Relaxed surfaces of ScGaMgO4 (P2/m)

Miller indices refer to the conventional cell with roughly a = 5.7 Å, b = 3.3 Å, c = 8.7 Å, beta = 102.5°. A slab's termination, or an adsorbate's site, needn't be the most stable one. Unless it was free, the lattice is the bulk crystal's, which may come from another functional.

A (001) slab (2 Ga, 2 Mg, 8 O and 2 Sc atoms), relaxed in r2SCAN:
14
Lattice="3.263 0 0 0 5.7094 0 0 0 21.4101" pbc="T T F"
O 0 0.084 7.376
O 1.632 2.772 7.396
Mg 1.632 4.779 7.733
Ga 0 1.861 7.76
O 0 1.925 9.663
O 1.632 4.735 9.734
Sc 0 0 10.705
Sc 1.632 2.855 10.705
O 1.632 0.975 11.676
O 0 3.784 11.747
Mg 1.632 0.931 13.677
Ga 0 3.848 13.65
O 1.632 2.938 14.014
O 0 5.625 14.035

A (001) slab with H added as an adsorbate (4 Ga, 1 H, 4 Mg, 16 O and 4 Sc atoms, net moment 0.7 μB), relaxed in r2SCAN with the first 16 atoms held:
29
Lattice="-6.526 0 0 -3.263 -5.7094 0 0 0 21.4101" pbc="T T F"
O -6.526 -5.625 6.126
O -3.263 -5.625 6.126
O -8.158 -2.938 6.146
O -4.895 -2.938 6.146
Ga -6.526 -3.848 6.51
Ga -3.263 -3.848 6.51
Mg -4.895 -0.931 6.483
Mg -1.632 -0.931 6.483
O -6.526 -3.784 8.413
O -3.263 -3.784 8.413
O -4.895 -0.975 8.484
O -1.632 -0.975 8.484
Sc -4.895 -2.855 9.455
Sc -1.632 -2.855 9.455
Sc -3.263 0 9.455
Sc 0 0 9.455
O -8.175 -4.748 10.449
O -4.877 -4.748 10.449
O -3.263 -1.919 10.489
O -6.526 -1.891 10.553
Mg -8.101 -4.747 12.417
Mg -4.951 -4.747 12.417
Ga -3.263 -1.884 12.412
Ga -6.526 -2.02 12.475
O -4.84 -2.822 12.814
O -1.686 -2.822 12.814
O -3.263 -0.094 12.8
O -6.526 -0.02 13.01
H -6.526 -0.096 13.981

A (001) slab with H added as an adsorbate (4 Ga, 1 H, 4 Mg, 16 O and 4 Sc atoms, net moment 1 μB), relaxed in r2SCAN with the first 16 atoms held:
29
Lattice="-6.526 0 0 -3.263 -5.7094 0 0 0 21.4101" pbc="T T F"
O -6.526 -5.625 6.126
O -3.263 -5.625 6.126
O -8.158 -2.938 6.146
O -4.895 -2.938 6.146
Ga -6.526 -3.848 6.51
Ga -3.263 -3.848 6.51
Mg -4.895 -0.931 6.483
Mg -1.632 -0.931 6.483
O -6.526 -3.784 8.413
O -3.263 -3.784 8.413
O -4.895 -0.975 8.484
O -1.632 -0.975 8.484
Sc -4.895 -2.855 9.455
Sc -1.632 -2.855 9.455
Sc -3.263 0 9.455
Sc 0 0 9.455
O -8.156 -4.737 10.422
O -4.896 -4.737 10.422
O -6.526 -1.925 10.513
O -3.263 -1.922 10.49
Mg -8.145 -4.773 12.415
Mg -4.907 -4.772 12.415
Ga -6.526 -1.874 12.435
Ga -3.263 -1.866 12.389
O -4.881 -2.784 12.746
O -1.645 -2.784 12.745
O -6.526 -0.063 12.752
O -3.263 -0.089 12.782
H -6.53 -1.381 14.431

A (001) slab (4 Ga, 4 Mg, 16 O and 4 Sc atoms), relaxed in HSE06+D4 with the first 16 atoms held:
28
Lattice="-6.526 0 0 -3.263 -5.7094 0 0 0 21.4101" pbc="T T F"
O -6.526 -5.625 6.126
O -3.263 -5.625 6.126
O -8.158 -2.938 6.146
O -4.895 -2.938 6.146
Ga -6.526 -3.848 6.51
Ga -3.263 -3.848 6.51
Mg -4.895 -0.931 6.483
Mg -1.632 -0.931 6.483
O -6.526 -3.784 8.413
O -3.263 -3.784 8.413
O -4.895 -0.975 8.484
O -1.632 -0.975 8.484
Sc -4.895 -2.855 9.455
Sc -1.632 -2.855 9.455
Sc -3.263 0 9.455
Sc 0 0 9.455
O -8.158 -4.735 10.409
O -4.895 -4.735 10.409
O -6.526 -1.925 10.478
O -3.263 -1.925 10.478
Mg -8.158 -4.78 12.4
Mg -4.895 -4.78 12.4
Ga -6.526 -1.862 12.374
Ga -3.263 -1.862 12.374
O -4.895 -2.771 12.731
O -1.632 -2.771 12.731
O -6.526 -0.084 12.75
O -3.263 -0.084 12.75

A (001) slab with H added as an adsorbate (4 Ga, 1 H, 4 Mg, 16 O and 4 Sc atoms), relaxed in HSE06+D4 with the first 16 atoms held:
29
Lattice="-6.526 0 0 -3.263 -5.7094 0 0 0 21.4101" pbc="T T F"
O -6.526 -5.625 6.126
O -3.263 -5.625 6.126
O -8.158 -2.938 6.146
O -4.895 -2.938 6.146
Ga -6.526 -3.848 6.51
Ga -3.263 -3.848 6.51
Mg -4.895 -0.931 6.483
Mg -1.632 -0.931 6.483
O -6.526 -3.784 8.413
O -3.263 -3.784 8.413
O -4.895 -0.975 8.484
O -1.632 -0.975 8.484
Sc -4.895 -2.855 9.455
Sc -1.632 -2.855 9.455
Sc -3.263 0 9.455
Sc 0 0 9.455
O -8.178 -4.747 10.435
O -4.874 -4.747 10.435
O -6.526 -1.89 10.529
O -3.263 -1.918 10.468
Mg -8.101 -4.76 12.392
Mg -4.951 -4.76 12.392
Ga -6.526 -2.08 12.433
Ga -3.263 -1.899 12.394
O -4.833 -2.836 12.799
O -1.693 -2.836 12.799
O -3.263 -0.106 12.756
O -6.526 -0.087 12.969
H -6.526 -0.158 13.934
